Relaxed structures: P42/nmc HfO2(001) on P4/nmm PrSF(001)

5 cells of HfO2(001) on 4 of PrSF(001), with [2-10] along [100]; the film is strained by −0.3% and −0.3% in the plane and +0.3% along its normal. The learned potential PET-MAD placed the film on the substrate, for up to three pairs of terminations. DFT then relaxed up to 6 Å on each side of the interface, with the rest of the substrate held and the rest of the film rigid, and the same atoms of each slab alone.

The interface (24 F, 35 Hf, 70 O, 24 Pr and 24 S atoms), relaxed in r2SCAN+rVV10:
177
Lattice="7.9439 0 0 0 7.9439 0 0 0 51.84" pbc="T T F"
S 1.99 0 6.794
S 5.963 0 6.794
S 1.99 3.972 6.794
S 5.963 3.972 6.794
Pr 0.005 1.981 7.724
Pr 3.977 1.981 7.724
Pr 0.005 5.952 7.724
Pr 3.977 5.952 7.724
F 1.989 1.982 9.367
F 5.961 1.982 9.367
F 0.007 3.968 9.369
F 3.978 3.968 9.369
F 1.989 5.954 9.367
F 5.961 5.954 9.367
F 0.007 7.939 9.369
F 3.978 7.939 9.369
Pr 1.987 3.97 10.994
Pr 5.959 3.97 10.994
Pr 1.987 7.942 10.994
Pr 5.959 7.942 10.994
S 0 1.986 11.863
S 3.972 1.986 11.863
S 0 5.958 11.863
S 3.972 5.958 11.863
S 1.986 0 13.936
S 5.958 0 13.936
S 1.986 3.972 13.936
S 5.958 3.972 13.936
Pr 0 1.986 14.782
Pr 3.972 1.986 14.782
Pr 0 5.958 14.782
Pr 3.972 5.958 14.782
F 0 0 16.364
F 3.972 0 16.364
F 1.986 1.986 16.364
F 5.958 1.986 16.364
F 0 3.972 16.364
F 3.972 3.972 16.364
F 1.986 5.958 16.364
F 5.958 5.958 16.364
Pr 1.986 0 17.945
Pr 5.958 0 17.945
Pr 1.986 3.972 17.945
Pr 5.958 3.972 17.945
S 0 1.986 18.791
S 3.972 1.986 18.791
S 0 5.958 18.791
S 3.972 5.958 18.791
S 1.986 0 20.865
S 5.958 0 20.865
S 1.986 3.972 20.865
S 5.958 3.972 20.865
Pr 4.009 1.983 21.702
Pr 7.927 1.987 21.75
Pr 3.976 5.962 21.716
Pr 7.925 5.966 21.685
F 2.063 1.956 23.223
F 7.915 4.077 23.247
F 5.948 1.974 23.253
F 3.98 4.007 23.263
F 1.94 5.926 23.29
F 5.931 6.017 23.438
F 7.901 7.84 23.355
F 4.026 7.899 23.38
Pr 1.992 7.918 24.722
Pr 1.967 3.883 24.814
Pr 5.941 4.012 24.868
Pr 5.979 7.941 25.191
S 0.012 2.082 25.418
S 4.12 2.063 25.7
S 3.675 5.742 25.84
S 0.018 5.822 26.064
O 2.04 0.243 26.955
O 2.083 3.255 27.249
O 5.72 4.128 27.303
O 4.749 7.63 27.344
O 7.288 0.616 27.429
Hf 0.981 1.687 27.995
Hf 3.92 3.498 28.069
Hf 3.077 6.976 28.175
Hf 7.173 4.911 28.415
Hf 5.904 0.442 28.734
O 7.883 3.194 29.064
O 3.455 5.167 29.127
O 4.828 2.065 29.219
O 1.864 0.302 29.4
O 6.595 6.608 29.424
O 0.964 5.715 29.684
O 2.522 2.772 29.778
O 4.236 7.549 29.94
O 5.858 4.364 29.986
O 7.348 1.022 30.123
Hf 2.003 4.396 30.83
Hf 0.451 7.362 30.804
Hf 3.39 1.294 30.887
Hf 6.731 2.783 30.95
Hf 5.181 5.99 30.982
O 0.367 3.68 31.835
O 5.036 2.024 31.877
O 3.536 5.162 31.89
O 1.85 0.436 31.966
O 6.749 6.828 31.994
O 2.716 2.812 32.424
O 1.173 5.984 32.392
O 5.909 4.422 32.5
O 4.315 7.544 32.479
O 7.393 1.452 32.583
Hf 5.908 0.435 33.497
Hf 1.142 2.024 33.497
Hf 4.319 3.613 33.497
Hf 7.497 5.202 33.497
Hf 2.73 6.79 33.497
O 1.936 0.435 34.539
O 5.114 2.024 34.539
O 0.347 3.613 34.539
O 3.525 5.202 34.539
O 6.702 6.79 34.539
O 7.497 1.23 35.04
O 2.73 2.818 35.04
O 5.908 4.407 35.04
O 1.142 5.996 35.04
O 4.319 7.585 35.04
Hf 3.525 1.23 36.082
Hf 6.702 2.818 36.082
Hf 1.936 4.407 36.082
Hf 5.114 5.996 36.082
Hf 0.347 7.585 36.082
O 1.936 0.435 37.123
O 5.114 2.024 37.123
O 0.347 3.613 37.123
O 3.525 5.202 37.123
O 6.702 6.79 37.123
O 7.497 1.23 37.624
O 2.73 2.818 37.624
O 5.908 4.407 37.624
O 1.142 5.996 37.624
O 4.319 7.585 37.624
Hf 5.908 0.435 38.666
Hf 1.142 2.024 38.666
Hf 4.319 3.613 38.666
Hf 7.497 5.202 38.666
Hf 2.73 6.79 38.666
O 1.942 0.438 39.682
O 5.119 2.027 39.682
O 0.353 3.615 39.682
O 3.531 5.204 39.682
O 6.708 6.793 39.682
O 7.499 1.229 40.277
O 2.733 2.818 40.277
O 5.91 4.407 40.277
O 1.144 5.995 40.277
O 4.322 7.584 40.277
Hf 3.51 1.222 41.279
Hf 6.688 2.811 41.279
Hf 1.921 4.399 41.279
Hf 5.099 5.988 41.279
Hf 0.333 7.577 41.279
O 1.929 0.419 42.257
O 5.106 2.008 42.257
O 0.34 3.597 42.257
O 3.517 5.186 42.257
O 6.695 6.774 42.257
O 7.489 1.212 42.983
O 2.723 2.8 42.983
O 5.901 4.389 42.983
O 1.134 5.978 42.983
O 4.312 7.567 42.983
Hf 5.899 0.418 43.922
Hf 1.133 2.007 43.922
Hf 4.31 3.596 43.922
Hf 7.488 5.185 43.922
Hf 2.721 6.773 43.922
O 1.927 0.418 44.871
O 5.104 2.006 44.871
O 0.338 3.595 44.871
O 3.515 5.184 44.871
O 6.693 6.773 44.871

The strained slab of P42/nmc HfO2(001) alone (35 Hf and 70 O atoms), relaxed in r2SCAN+rVV10:
105
Lattice="7.9439 0 0 0 7.9439 0 0 0 30.72" pbc="T T F"
O 7.563 1.257 6.586
O 2.797 2.846 6.585
O 5.974 4.435 6.585
O 1.208 6.023 6.586
O 4.386 7.612 6.586
Hf 5.969 0.46 7.529
Hf 1.203 2.048 7.529
Hf 4.38 3.637 7.529
Hf 7.557 5.226 7.53
Hf 2.791 6.814 7.529
O 2.023 0.472 8.467
O 5.202 2.062 8.468
O 0.435 3.65 8.467
O 3.613 5.239 8.468
O 6.791 6.829 8.468
O 7.593 1.271 9.191
O 2.825 2.859 9.19
O 6.005 4.45 9.191
O 1.238 6.037 9.191
O 4.415 7.626 9.191
Hf 3.602 1.262 10.166
Hf 6.78 2.852 10.166
Hf 2.014 4.439 10.166
Hf 5.191 6.029 10.166
Hf 0.425 7.617 10.166
O 2.017 0.462 11.17
O 5.194 2.05 11.17
O 0.428 3.639 11.17
O 3.606 5.227 11.17
O 6.783 6.816 11.171
O 7.576 1.256 11.761
O 2.809 2.845 11.76
O 5.988 4.432 11.761
O 1.221 6.022 11.761
O 4.398 7.61 11.76
Hf 5.98 0.475 12.776
Hf 1.214 2.064 12.776
Hf 4.391 3.653 12.776
Hf 7.569 5.242 12.776
Hf 2.803 6.83 12.776
O 2.008 0.475 13.818
O 5.186 2.064 13.818
O 0.419 3.653 13.818
O 3.597 5.242 13.818
O 6.775 6.83 13.818
O 7.569 1.27 14.319
O 2.803 2.859 14.319
O 5.98 4.447 14.319
O 1.214 6.036 14.319
O 4.391 7.625 14.319
Hf 3.597 1.27 15.36
Hf 6.775 2.859 15.36
Hf 2.008 4.447 15.36
Hf 5.186 6.036 15.36
Hf 0.419 7.625 15.36
O 2.008 0.475 16.402
O 5.186 2.064 16.402
O 0.419 3.653 16.402
O 3.597 5.242 16.402
O 6.775 6.83 16.402
O 7.569 1.27 16.903
O 2.803 2.859 16.903
O 5.98 4.447 16.903
O 1.214 6.036 16.903
O 4.391 7.625 16.903
Hf 5.98 0.475 17.945
Hf 1.214 2.064 17.945
Hf 4.391 3.653 17.945
Hf 7.569 5.242 17.945
Hf 2.803 6.83 17.945
O 2.014 0.478 18.961
O 5.192 2.067 18.961
O 0.425 3.656 18.961
O 3.603 5.244 18.961
O 6.78 6.833 18.961
O 7.571 1.269 19.556
O 2.805 2.858 19.556
O 5.983 4.447 19.556
O 1.216 6.036 19.556
O 4.394 7.624 19.556
Hf 3.582 1.262 20.558
Hf 6.76 2.851 20.558
Hf 1.994 4.44 20.558
Hf 5.171 6.028 20.558
Hf 0.405 7.617 20.558
O 2.001 0.459 21.535
O 5.178 2.048 21.535
O 0.412 3.637 21.535
O 3.59 5.226 21.535
O 6.767 6.814 21.535
O 7.562 1.252 22.262
O 2.795 2.841 22.262
O 5.973 4.429 22.262
O 1.206 6.018 22.262
O 4.384 7.607 22.262
Hf 5.971 0.458 23.201
Hf 1.205 2.047 23.201
Hf 4.382 3.636 23.201
Hf 7.56 5.225 23.201
Hf 2.794 6.813 23.201
O 1.999 0.458 24.15
O 5.176 2.047 24.15
O 0.41 3.635 24.15
O 3.587 5.224 24.15
O 6.765 6.813 24.15
